Relaxed structures from a DFT study of CCHCHCHCCHO adsorbed on Ir(211)

They can include metastable forms and reference structures, such as a clean host or a free molecule. Learned potentials proposed many of the starting structures, and made any amorphous part.

A slab (C6H4Ir72O), relaxed in rev-vdW-DF2 with the first 36 atoms held:
83
Lattice="10.5678 0 0 -2.1136 10.3543 0 0 0 25" pbc="T T F"
Ir 9.511 0.863 6
Ir 7.397 2.589 6
Ir 5.284 4.314 6
Ir 3.17 6.04 6
Ir 1.057 7.766 6
Ir -1.057 9.492 6
Ir 3.523 0 6.788
Ir 1.409 1.726 6.788
Ir -0.705 3.451 6.788
Ir 7.75 5.177 6.788
Ir 5.636 6.903 6.788
Ir 3.523 8.629 6.788
Ir 5.988 0.863 7.575
Ir 3.875 2.589 7.575
Ir 1.761 4.314 7.575
Ir -0.352 6.04 7.575
Ir 8.102 7.766 7.575
Ir 5.988 9.492 7.575
Ir 0 0 8.363
Ir 8.454 1.726 8.363
Ir 6.341 3.451 8.363
Ir 4.227 5.177 8.363
Ir 2.114 6.903 8.363
Ir 0 8.629 8.363
Ir 2.466 0.863 9.151
Ir 0.352 2.589 9.151
Ir 8.806 4.314 9.151
Ir 6.693 6.04 9.151
Ir 4.579 7.766 9.151
Ir 2.466 9.492 9.151
Ir 7.045 0 9.938
Ir 4.932 1.726 9.938
Ir 2.818 3.451 9.938
Ir 0.705 5.177 9.938
Ir -1.409 6.903 9.938
Ir 7.045 8.629 9.938
Ir 9.508 0.859 10.702
Ir 7.393 2.566 10.715
Ir 5.283 4.285 10.685
Ir 3.162 6.031 10.71
Ir 1.038 7.754 10.698
Ir -1.07 9.475 10.718
Ir 7.735 5.153 11.45
Ir 1.386 1.703 11.496
Ir 9.857 3.428 11.479
Ir 5.616 6.895 11.455
Ir 3.504 8.601 11.474
Ir 1.372 10.34 11.498
Ir 6 9.504 12.248
Ir 5.999 0.861 12.256
Ir 3.868 2.6 12.255
Ir 1.753 4.311 12.251
Ir -0.321 6.035 12.276
Ir 8.108 7.774 12.255
Ir 6.332 3.457 13.118
Ir 4.262 5.168 13.096
Ir 0.012 8.606 13.109
Ir 8.437 10.345 13.11
Ir 8.466 1.726 13.151
Ir 2.088 6.892 13.266
Ir 8.742 4.291 13.762
Ir 6.716 6.026 13.781
Ir 2.456 9.513 13.795
Ir 2.46 0.825 13.865
Ir 0.341 2.582 13.867
Ir 4.568 7.725 13.94
Ir 4.929 1.669 14.499
Ir 2.872 3.417 14.546
Ir 9.083 6.85 14.5
Ir 6.992 8.545 14.5
Ir 4.873 10.277 14.501
Ir 0.532 5.184 14.588
C 3.406 6.2 14.66
C 3.076 5.258 15.756
O 1.827 0.601 15.878
C 1.41 2.961 15.884
C 1.266 1.633 16.385
C 1.699 5.387 16.361
C 0.905 4.196 16.51
H 3.907 5.077 16.46
H 1.451 6.279 16.947
H 0.055 4.175 17.2
H 0.687 1.451 17.309

A slab (C6H4Ir72O), relaxed in rev-vdW-DF2 with the first 36 atoms held:
83
Lattice="10.5678 0 0 -2.1136 10.3543 0 0 0 25" pbc="T T F"
Ir 9.511 0.863 6
Ir 7.397 2.589 6
Ir 5.284 4.314 6
Ir 3.17 6.04 6
Ir 1.057 7.766 6
Ir -1.057 9.492 6
Ir 3.523 0 6.788
Ir 1.409 1.726 6.788
Ir -0.705 3.451 6.788
Ir 7.75 5.177 6.788
Ir 5.636 6.903 6.788
Ir 3.523 8.629 6.788
Ir 5.988 0.863 7.575
Ir 3.875 2.589 7.575
Ir 1.761 4.314 7.575
Ir -0.352 6.04 7.575
Ir 8.102 7.766 7.575
Ir 5.988 9.492 7.575
Ir 0 0 8.363
Ir 8.454 1.726 8.363
Ir 6.341 3.451 8.363
Ir 4.227 5.177 8.363
Ir 2.114 6.903 8.363
Ir 0 8.629 8.363
Ir 2.466 0.863 9.151
Ir 0.352 2.589 9.151
Ir 8.806 4.314 9.151
Ir 6.693 6.04 9.151
Ir 4.579 7.766 9.151
Ir 2.466 9.492 9.151
Ir 7.045 0 9.938
Ir 4.932 1.726 9.938
Ir 2.818 3.451 9.938
Ir 0.705 5.177 9.938
Ir -1.409 6.903 9.938
Ir 7.045 8.629 9.938
Ir 9.497 0.846 10.709
Ir 7.382 2.569 10.717
Ir 5.269 4.294 10.719
Ir 3.159 6.019 10.72
Ir 1.048 7.745 10.713
Ir -1.072 9.47 10.708
Ir 1.389 1.705 11.454
Ir 9.83 3.44 11.486
Ir 7.752 5.136 11.495
Ir 5.629 6.877 11.456
Ir 3.513 8.602 11.455
Ir 1.39 10.324 11.462
Ir 5.998 0.865 12.259
Ir 3.872 2.602 12.26
Ir 1.755 4.339 12.279
Ir -0.352 6.059 12.276
Ir 8.109 7.764 12.252
Ir 6.012 9.49 12.273
Ir 0.018 0.003 13.103
Ir 8.454 1.7 13.109
Ir 6.335 3.451 13.135
Ir 2.114 6.916 13.115
Ir 0.014 8.627 13.107
Ir 4.228 5.191 13.155
Ir 2.472 0.851 13.779
Ir 0.379 2.546 13.761
Ir 8.797 4.251 13.84
Ir 6.655 6.026 13.766
Ir 4.574 7.754 13.778
Ir 2.471 9.483 13.782
Ir 4.886 1.658 14.502
Ir 2.776 3.372 14.508
Ir 4.883 10.282 14.504
Ir 0.673 5.089 14.574
Ir 9.105 6.884 14.607
Ir 7.036 8.612 14.567
C 8.574 8.408 15.76
O 8.909 3.921 15.859
C -0.528 6.061 16.201
C -0.596 4.6 16.312
C -1.334 8.893 16.872
H -0.083 4.107 17.154
C 0.019 6.834 17.263
H -1.621 9.87 17.276
C -0.346 8.143 17.553
H 0.684 6.322 17.968
H 0.1 8.604 18.438

A slab (C6H4Ir72O), relaxed in rev-vdW-DF2 with the first 36 atoms held:
83
Lattice="10.5678 0 0 -2.1136 10.3543 0 0 0 25" pbc="T T F"
Ir 9.511 0.863 6
Ir 7.397 2.589 6
Ir 5.284 4.314 6
Ir 3.17 6.04 6
Ir 1.057 7.766 6
Ir -1.057 9.492 6
Ir 3.523 0 6.788
Ir 1.409 1.726 6.788
Ir -0.705 3.451 6.788
Ir 7.75 5.177 6.788
Ir 5.636 6.903 6.788
Ir 3.523 8.629 6.788
Ir 5.988 0.863 7.575
Ir 3.875 2.589 7.575
Ir 1.761 4.314 7.575
Ir -0.352 6.04 7.575
Ir 8.102 7.766 7.575
Ir 5.988 9.492 7.575
Ir 0 0 8.363
Ir 8.454 1.726 8.363
Ir 6.341 3.451 8.363
Ir 4.227 5.177 8.363
Ir 2.114 6.903 8.363
Ir 0 8.629 8.363
Ir 2.466 0.863 9.151
Ir 0.352 2.589 9.151
Ir 8.806 4.314 9.151
Ir 6.693 6.04 9.151
Ir 4.579 7.766 9.151
Ir 2.466 9.492 9.151
Ir 7.045 0 9.938
Ir 4.932 1.726 9.938
Ir 2.818 3.451 9.938
Ir 0.705 5.177 9.938
Ir -1.409 6.903 9.938
Ir 7.045 8.629 9.938
Ir 9.503 0.857 10.716
Ir 7.392 2.575 10.71
Ir 5.273 4.29 10.701
Ir 3.154 6.025 10.706
Ir 1.036 7.756 10.709
Ir -1.072 9.482 10.713
Ir 1.388 1.704 11.458
Ir 9.847 3.438 11.454
Ir 7.731 5.155 11.457
Ir 5.607 6.892 11.487
Ir 3.514 8.609 11.496
Ir 1.406 10.317 11.503
Ir 1.757 4.315 12.241
Ir 6 9.488 12.247
Ir 5.995 0.856 12.251
Ir 3.869 2.595 12.27
Ir -0.346 6.049 12.266
Ir 8.097 7.781 12.255
Ir 4.272 5.129 13.046
Ir 8.474 1.734 13.139
Ir 6.361 3.436 13.136
Ir 2.087 6.911 13.122
Ir -0.035 8.638 13.095
Ir 8.442 10.346 13.151
Ir 2.442 0.894 13.788
Ir 0.343 2.588 13.787
Ir 8.797 4.31 13.79
Ir 6.705 5.988 13.771
Ir 2.392 9.532 13.941
Ir 4.478 7.612 13.964
Ir 7.024 0.106 14.53
Ir 4.873 1.741 14.499
Ir 2.779 3.425 14.531
Ir 0.684 5.147 14.533
Ir 9.084 6.851 14.507
Ir 6.994 8.522 14.588
C 2.779 7.034 15.124
C 5.235 8.659 15.519
C 2.183 8.266 15.693
C 2.36 5.78 15.846
O 3.225 4.736 15.961
H 1.135 8.194 16.017
C 2.935 9.337 16.26
C 4.394 9.434 16.381
H 1.834 5.977 16.802
H 2.367 10.058 16.857
H 4.789 9.946 17.264

A slab (C6H4Ir72O), relaxed in rev-vdW-DF2 with the first 36 atoms held:
83
Lattice="10.5678 0 0 -2.1136 10.3543 0 0 0 25" pbc="T T F"
Ir 9.511 0.863 6
Ir 7.397 2.589 6
Ir 5.284 4.314 6
Ir 3.17 6.04 6
Ir 1.057 7.766 6
Ir -1.057 9.492 6
Ir 3.523 0 6.788
Ir 1.409 1.726 6.788
Ir -0.705 3.451 6.788
Ir 7.75 5.177 6.788
Ir 5.636 6.903 6.788
Ir 3.523 8.629 6.788
Ir 5.988 0.863 7.575
Ir 3.875 2.589 7.575
Ir 1.761 4.314 7.575
Ir -0.352 6.04 7.575
Ir 8.102 7.766 7.575
Ir 5.988 9.492 7.575
Ir 0 0 8.363
Ir 8.454 1.726 8.363
Ir 6.341 3.451 8.363
Ir 4.227 5.177 8.363
Ir 2.114 6.903 8.363
Ir 0 8.629 8.363
Ir 2.466 0.863 9.151
Ir 0.352 2.589 9.151
Ir 8.806 4.314 9.151
Ir 6.693 6.04 9.151
Ir 4.579 7.766 9.151
Ir 2.466 9.492 9.151
Ir 7.045 0 9.938
Ir 4.932 1.726 9.938
Ir 2.818 3.451 9.938
Ir 0.705 5.177 9.938
Ir -1.409 6.903 9.938
Ir 7.045 8.629 9.938
Ir 9.5 0.841 10.705
Ir 7.377 2.575 10.7
Ir 5.273 4.29 10.724
Ir 3.156 6.02 10.724
Ir 1.039 7.743 10.715
Ir -1.067 9.467 10.713
Ir 1.399 1.703 11.45
Ir 9.844 3.429 11.452
Ir 7.717 5.139 11.476
Ir 5.611 6.882 11.461
Ir 3.501 8.614 11.465
Ir 1.397 10.336 11.458
Ir 5.988 0.861 12.25
Ir 3.86 2.597 12.283
Ir 1.802 4.31 12.294
Ir -0.33 6.046 12.253
Ir 8.098 7.778 12.259
Ir 5.975 9.506 12.275
Ir 8.495 1.733 13.049
Ir 4.258 5.158 13.133
Ir 8.434 10.351 13.128
Ir 2.144 6.907 13.151
Ir 0.012 8.628 13.151
Ir 6.409 3.449 13.339
Ir 2.394 0.81 13.745
Ir 0.347 2.585 13.771
Ir 8.863 4.348 13.784
Ir 6.687 6.06 13.793
Ir 4.578 7.768 13.785
Ir 2.435 9.466 13.776
Ir 0.658 5.138 14.502
Ir 9.117 6.863 14.501
Ir 7.001 8.558 14.507
Ir 4.823 1.684 14.571
Ir 2.741 3.363 14.564
Ir 4.967 10.338 14.599
C 6.725 2.203 14.894
C 7.535 1.646 15.926
H 8.579 1.937 16.068
C 4.597 1.551 16.56
O 2.695 2.981 16.598
C 6.917 0.731 16.872
C 3.487 2.168 17.183
C 5.571 0.904 17.311
H 7.606 0.222 17.549
H 5.337 0.568 18.33
H 3.286 2.008 18.257

A slab (C6H4Ir72O), relaxed in rev-vdW-DF2 with the first 36 atoms held:
83
Lattice="10.5678 0 0 -2.1136 10.3543 0 0 0 25" pbc="T T F"
Ir 9.511 0.863 6
Ir 7.397 2.589 6
Ir 5.284 4.314 6
Ir 3.17 6.04 6
Ir 1.057 7.766 6
Ir -1.057 9.492 6
Ir 3.523 0 6.788
Ir 1.409 1.726 6.788
Ir -0.705 3.451 6.788
Ir 7.75 5.177 6.788
Ir 5.636 6.903 6.788
Ir 3.523 8.629 6.788
Ir 5.988 0.863 7.575
Ir 3.875 2.589 7.575
Ir 1.761 4.314 7.575
Ir -0.352 6.04 7.575
Ir 8.102 7.766 7.575
Ir 5.988 9.492 7.575
Ir 0 0 8.363
Ir 8.454 1.726 8.363
Ir 6.341 3.451 8.363
Ir 4.227 5.177 8.363
Ir 2.114 6.903 8.363
Ir 0 8.629 8.363
Ir 2.466 0.863 9.151
Ir 0.352 2.589 9.151
Ir 8.806 4.314 9.151
Ir 6.693 6.04 9.151
Ir 4.579 7.766 9.151
Ir 2.466 9.492 9.151
Ir 7.045 0 9.938
Ir 4.932 1.726 9.938
Ir 2.818 3.451 9.938
Ir 0.705 5.177 9.938
Ir -1.409 6.903 9.938
Ir 7.045 8.629 9.938
Ir 9.498 0.847 10.704
Ir 7.375 2.571 10.733
Ir 5.28 4.289 10.73
Ir 3.153 6.024 10.71
Ir 1.042 7.748 10.727
Ir -1.063 9.477 10.714
Ir 7.742 5.159 11.449
Ir 1.397 1.705 11.456
Ir 9.83 3.425 11.455
Ir 5.619 6.876 11.466
Ir 3.506 8.609 11.455
Ir 1.401 10.334 11.452
Ir 1.758 4.328 12.246
Ir 6.016 0.859 12.327
Ir 3.901 2.586 12.268
Ir -0.378 6.072 12.31
Ir 8.128 7.765 12.254
Ir 5.975 9.513 12.256
Ir 8.473 1.687 13.103
Ir 4.189 5.191 13.113
Ir 0 8.639 13.142
Ir -2.11 10.35 13.12
Ir 2.102 6.909 13.162
Ir 6.322 3.417 13.289
Ir 2.441 0.847 13.773
Ir 0.352 2.562 13.776
Ir 6.648 6.074 13.796
Ir 4.536 7.766 13.757
Ir 2.441 9.477 13.786
Ir 8.895 4.272 13.863
Ir 4.812 1.637 14.544
Ir 2.764 3.377 14.504
Ir 0.715 5.083 14.511
Ir 7 8.601 14.462
Ir 9.102 6.841 14.616
Ir 4.884 10.281 14.606
C 7.173 4.349 14.865
C 6.888 5.353 15.852
H 5.947 5.338 16.416
C 8.078 6.102 16.395
C 6.999 8.434 16.386
O 5.282 10.068 16.595
C 8.07 7.506 16.713
H 8.796 5.497 16.961
C 6.156 9.261 17.129
H 8.88 7.856 17.366
H 6.167 9.276 18.23
